Relaxed structures: Zr4RuPd

One point defect at a time was put into Zr4RuPd: Zr vacancy (13-fold site); Ru vacancy. The perfect cell has 24 atoms. Its lattice was held, and the atoms relaxed.

Zr4RuPd (P4/mmm), relaxed in GAM (VASP):
{"group": "P4/mmm", "cell": {"a": 3.319, "c": 10.877}, "sites": [["Pd", "1d", 0.5, 0.5, 0.5], ["Ru", "1a", 0, 0, 0], ["Zr", "2g", 0, 0, 0.3382], ["Zr", "2h", 0.5, 0.5, 0.15]]}

A neutral Zr vacancy (13-fold site) in Zr4RuPd (P4/mmm), 24-atom cell, relaxed in r2SCAN (our DFT code):
{"group": "I4mm", "cell": {"a": 6.59, "c": 21.56}, "sites": [["Pd", "2a", 0, 0, 0.5103], ["Pd", "2a", 0, 0, 0.9972], ["Pd", "4b", 0, 0.5, 0.0001], ["Ru", "8c", 0.243, 0.243, 0.7495], ["Zr", "2a", 0, 0, 0.3117], ["Zr", "2a", 0, 0, 0.673], ["Zr", "2a", 0, 0, 0.8251], ["Zr", "4b", 0, 0.5, 0.1791], ["Zr", "4b", 0, 0.5, 0.3244], ["Zr", "8c", 0.2447, 0.2447, 0.4198], ["Zr", "8c", 0.2475, 0.2475, 0.0809]]}

A neutral Zr vacancy (13-fold site) in Zr4RuPd (P4/mmm), 24-atom cell, relaxed in PBEsol (our DFT code):
{"group": "I4mm", "cell": {"a": 6.541, "c": 21.206}, "sites": [["Pd", "2a", 0, 0, 0.5088], ["Pd", "2a", 0, 0, 0.9963], ["Pd", "4b", 0, 0.5, 0.0014], ["Ru", "8c", 0.2429, 0.2429, 0.7493], ["Zr", "2a", 0, 0, 0.3126], ["Zr", "2a", 0, 0, 0.6723], ["Zr", "2a", 0, 0, 0.8257], ["Zr", "4b", 0, 0.5, 0.1777], ["Zr", "4b", 0, 0.5, 0.3245], ["Zr", "8c", 0.2448, 0.2448, 0.4199], ["Zr", "8c", 0.2461, 0.2461, 0.0814]]}

A neutral Zr vacancy (13-fold site) in Zr4RuPd (P4/mmm), 24-atom cell, relaxed in GAM (VASP):
{"group": "I4mm", "cell": {"a": 6.639, "c": 21.753}, "sites": [["Pd", "2a", 0, 0, 0.5056], ["Pd", "2a", 0, 0, 0.9957], ["Pd", "4b", 0, 0.5, 0.0016], ["Ru", "8c", 0.2467, 0.2467, 0.7487], ["Zr", "2a", 0, 0, 0.318], ["Zr", "2a", 0, 0, 0.6733], ["Zr", "2a", 0, 0, 0.8242], ["Zr", "4b", 0, 0.5, 0.1785], ["Zr", "4b", 0, 0.5, 0.324], ["Zr", "8c", 0.2467, 0.2467, 0.4188], ["Zr", "8c", 0.2472, 0.2472, 0.0826]]}

A neutral Ru vacancy in Zr4RuPd (P4/mmm), 24-atom cell, relaxed in r2SCAN (our DFT code):
{"group": "I4/mmm", "cell": {"a": 6.59, "c": 21.56}, "sites": [["Pd", "8f", 0.25, 0.25, 0.25], ["Ru", "2b", 0, 0, 0.5], ["Ru", "4c", 0, 0.5, 0], ["Zr", "4e", 0, 0, 0.1736], ["Zr", "4e", 0, 0, 0.3319], ["Zr", "8g", 0, 0.5, 0.1695], ["Zr", "16m", 0.2492, 0.2492, 0.074]]}

A neutral Ru vacancy in Zr4RuPd (P4/mmm), 24-atom cell, relaxed in PBEsol (our DFT code):
{"group": "I4/mmm", "cell": {"a": 6.541, "c": 21.206}, "sites": [["Pd", "8f", 0.25, 0.25, 0.25], ["Ru", "2b", 0, 0, 0.5], ["Ru", "4c", 0, 0.5, 0], ["Zr", "4e", 0, 0, 0.1736], ["Zr", "4e", 0, 0, 0.3318], ["Zr", "8g", 0, 0.5, 0.1696], ["Zr", "16m", 0.2485, 0.2485, 0.0742]]}

A neutral Ru vacancy in Zr4RuPd (P4/mmm), 24-atom cell, relaxed in GAM (VASP):
{"group": "I4/mmm", "cell": {"a": 6.639, "c": 21.753}, "sites": [["Pd", "8f", 0.25, 0.25, 0.25], ["Ru", "2b", 0, 0, 0.5], ["Ru", "4c", 0, 0.5, 0], ["Zr", "4e", 0, 0, 0.1732], ["Zr", "4e", 0, 0, 0.3337], ["Zr", "8g", 0, 0.5, 0.1681], ["Zr", "16m", 0.2465, 0.2465, 0.0736]]}
